Relaxed structures from a DFT study of these cases:
- In in place of one Si atom in the top plane of the Si-terminated NiSi2(111) surface
- In in place of one Si atom 1.4 Å below the Si-terminated NiSi2(111) surface
- In in place of one Si atom 3.0 Å below the Si-terminated NiSi2(111) surface
- In in place of one Si atom 4.6 Å below the Si-terminated NiSi2(111) surface

They can include metastable forms, forms that only their symmetry keeps from distorting, and reference structures, such as a clean host or a free molecule. Many lattices were held, and may come from another functional. Learned potentials proposed many of the starting structures, and made any amorphous part.

A slab (1 In, 16 Ni and 31 Si atoms), relaxed in rev-vdW-DF2 with the first 16 atoms held:
48
Lattice="7.6835 0 0 -3.8417 6.6541 0 0 0 24.5" pbc="T T F"
Si 0 2.218 5.5
Si 3.842 2.218 5.5
Si -1.921 5.545 5.5
Si 1.921 5.545 5.5
Ni 1.921 1.109 6.284
Ni 5.763 1.109 6.284
Ni 0 4.436 6.284
Ni 3.842 4.436 6.284
Si 0 0 7.068
Si 3.842 0 7.068
Si -1.921 3.327 7.068
Si 1.921 3.327 7.068
Si 1.921 1.109 8.637
Si 5.763 1.109 8.637
Si 0 4.436 8.637
Si 3.842 4.436 8.637
Ni 0 0 9.426
Ni 3.842 0 9.417
Ni -1.921 3.327 9.417
Ni 1.921 3.327 9.417
Si 0 2.22 10.224
Si 3.842 2.218 10.222
Si -1.919 5.544 10.224
Si 1.919 5.544 10.224
Si 0.001 0 11.789
Si -1.918 3.328 11.783
Si 1.919 3.328 11.783
Si 0 6.651 11.783
Ni 0 2.225 12.577
Ni 3.842 2.218 12.574
Ni -1.914 5.541 12.577
Ni 1.915 5.541 12.577
Si 1.912 1.103 13.361
Si 5.773 1.103 13.36
Si 0.001 4.436 13.376
Si 3.842 4.447 13.36
Si 3.842 2.218 14.933
Si 0.001 2.201 14.965
Si -1.935 5.553 14.965
Si 1.936 5.553 14.965
Ni 1.963 1.132 15.661
Ni 5.722 1.132 15.66
Ni 0.001 4.436 15.673
Ni 3.842 4.388 15.66
Si -1.91 3.332 16.384
Si 1.911 3.332 16.384
Si 0.001 6.642 16.384
In 3.841 6.653 17.044

A slab (1 In, 16 Ni and 31 Si atoms), relaxed in rev-vdW-DF2 with the first 16 atoms held:
48
Lattice="7.6835 0 0 -3.8417 6.6541 0 0 0 24.5" pbc="T T F"
Si 0 2.218 5.5
Si 3.842 2.218 5.5
Si -1.921 5.545 5.5
Si 1.921 5.545 5.5
Ni 1.921 1.109 6.284
Ni 5.763 1.109 6.284
Ni 0 4.436 6.284
Ni 3.842 4.436 6.284
Si 0 0 7.068
Si 3.842 0 7.068
Si -1.921 3.327 7.068
Si 1.921 3.327 7.068
Si 1.921 1.109 8.637
Si 5.763 1.109 8.637
Si 0 4.436 8.637
Si 3.842 4.436 8.637
Ni 0.011 0.006 9.414
Ni 3.831 0.006 9.414
Ni -1.921 3.327 9.436
Ni 1.921 3.315 9.414
Si 0.002 2.217 10.245
Si 3.839 2.217 10.245
Si -1.921 5.548 10.245
Si 1.921 5.545 10.171
Si 0.007 0.004 11.785
Si 3.834 0.005 11.785
Si -1.921 3.327 11.8
Si 1.92 3.319 11.785
Ni 1.92 5.545 12.445
Ni 0 2.218 12.616
Ni 3.84 2.218 12.616
Ni -1.921 5.546 12.616
Si 1.92 1.109 13.385
Si 5.762 1.142 13.39
Si -0.028 4.42 13.39
Si 3.869 4.42 13.39
Si -0.005 2.221 15.015
Si 3.845 2.221 15.015
Si -1.922 5.541 15.015
In 1.92 5.546 14.968
Ni 1.92 1.109 15.702
Ni 5.762 1.217 15.822
Ni -0.094 4.383 15.822
Ni 3.934 4.383 15.822
Si 0.054 0.032 16.504
Si 3.787 0.032 16.504
Si 1.92 3.264 16.504
Si -1.922 3.328 16.585

A slab (1 In, 16 Ni and 31 Si atoms), relaxed in rev-vdW-DF2 with the first 16 atoms held:
48
Lattice="7.6835 0 0 -3.8417 6.6541 0 0 0 24.5" pbc="T T F"
Si 0 2.218 5.5
Si 3.842 2.218 5.5
Si -1.921 5.545 5.5
Si 1.921 5.545 5.5
Ni 1.921 1.109 6.284
Ni 5.763 1.109 6.284
Ni 0 4.436 6.284
Ni 3.842 4.436 6.284
Si 0 0 7.068
Si 3.842 0 7.068
Si -1.921 3.327 7.068
Si 1.921 3.327 7.068
Si 1.921 1.109 8.637
Si 5.763 1.109 8.637
Si 0 4.436 8.637
Si 3.842 4.436 8.637
Ni 0.004 0.003 9.414
Ni 3.837 0.002 9.413
Ni -1.921 3.327 9.425
Ni 1.921 3.322 9.413
Si -0.006 2.222 10.242
Si 3.847 2.221 10.242
Si -1.921 5.539 10.242
Si 1.921 5.545 10.192
Si -1.921 3.328 11.829
Si 1.921 3.333 11.791
Si 0.004 6.653 11.791
Si 3.838 6.653 11.791
Ni 1.922 5.547 12.477
Ni -0.003 2.222 12.569
Ni 3.846 2.222 12.569
Ni -1.92 5.542 12.57
Si 1.921 1.111 13.338
Si 5.763 1.035 13.399
Si 0.066 4.476 13.399
Si 3.777 4.476 13.399
Si -0.013 2.23 14.932
Si 3.858 2.23 14.933
Si -1.919 5.531 14.933
Ni 1.923 1.113 15.654
Ni 5.765 1.139 15.685
Ni -0.02 4.427 15.686
Ni 3.867 4.426 15.686
Si 0.01 0.008 16.23
Si 3.836 0.008 16.231
Si 1.923 3.324 16.232
Si -1.918 3.331 16.458
In 1.927 5.562 18.09

A slab (1 In, 16 Ni and 31 Si atoms), relaxed in rev-vdW-DF2 with the first 16 atoms held:
48
Lattice="7.6835 0 0 -3.8417 6.6541 0 0 0 24.5" pbc="T T F"
Si 0 2.218 5.5
Si 3.842 2.218 5.5
Si -1.921 5.545 5.5
Si 1.921 5.545 5.5
Ni 1.921 1.109 6.284
Ni 5.763 1.109 6.284
Ni 0 4.436 6.284
Ni 3.842 4.436 6.284
Si 0 0 7.068
Si 3.842 0 7.068
Si -1.921 3.327 7.068
Si 1.921 3.327 7.068
Si 1.921 1.109 8.637
Si 5.763 1.109 8.637
Si 0 4.436 8.637
Si 3.842 4.436 8.637
Ni 0 0 9.391
Ni 3.842 0.005 9.429
Ni 1.925 3.324 9.429
Ni 5.758 3.324 9.429
Si 0 2.212 10.229
Si 3.842 2.218 10.246
Si -1.926 5.548 10.229
Si 1.926 5.548 10.229
Si 0 0 11.731
Si 3.842 0.029 11.785
Si 1.946 3.313 11.785
Si 5.738 3.313 11.785
Ni 0 2.112 12.56
Ni 3.842 2.218 12.625
Ni -2.013 5.598 12.56
Ni 2.013 5.598 12.56
Si 1.915 1.106 13.391
Si 5.769 1.106 13.391
Si 3.842 4.444 13.39
In 0 4.436 13.453
Si 0.001 2.18 15.038
Si 3.843 2.218 14.998
Si -1.953 5.564 15.038
Si 1.954 5.564 15.038
Ni 1.932 1.115 15.727
Ni 5.753 1.115 15.727
Ni 3.843 4.424 15.727
Ni 0.001 4.436 15.967
Si 0.001 0 16.484
Si 3.843 0.02 16.481
Si 1.939 3.317 16.481
Si 5.746 3.317 16.481

A slab (1 In, 16 Ni and 31 Si atoms), relaxed in rev-vdW-DF2 with the first 16 atoms held:
48
Lattice="7.6835 0 0 -3.8417 6.6541 0 0 0 24.5" pbc="T T F"
Si 0 2.218 5.5
Si 3.842 2.218 5.5
Si -1.921 5.545 5.5
Si 1.921 5.545 5.5
Ni 1.921 1.109 6.284
Ni 5.763 1.109 6.284
Ni 0 4.436 6.284
Ni 3.842 4.436 6.284
Si 0 0 7.068
Si 3.842 0 7.068
Si -1.921 3.327 7.068
Si 1.921 3.327 7.068
Si 1.921 1.109 8.637
Si 5.763 1.109 8.637
Si 0 4.436 8.637
Si 3.842 4.436 8.637
Ni 0 0 9.336
Ni 3.842 0.003 9.434
Ni 1.924 3.325 9.434
Ni 5.76 3.325 9.434
Si 0 2.26 10.247
Si -1.885 5.524 10.247
Si 1.885 5.524 10.247
Si 3.842 2.218 10.256
In 0 0 11.839
Si -1.916 3.33 11.823
Si 1.916 3.33 11.823
Si 0 6.649 11.823
Ni 3.842 2.218 12.615
Ni 0 2.341 12.7
Ni -1.814 5.484 12.7
Ni 1.815 5.484 12.7
Si 1.952 1.127 13.437
Si 5.732 1.127 13.437
Si 3.842 4.4 13.436
Si 0 4.436 13.552
Si 3.842 2.218 15.015
Si 0 2.242 15.052
Si -1.9 5.534 15.052
Si 1.901 5.534 15.052
Ni 1.927 1.112 15.747
Ni 5.758 1.112 15.747
Ni 3.842 4.43 15.747
Ni 0 4.436 15.881
Si 0 0 16.448
Si 3.842 0.016 16.512
Si 1.935 3.32 16.512
Si 5.749 3.32 16.512
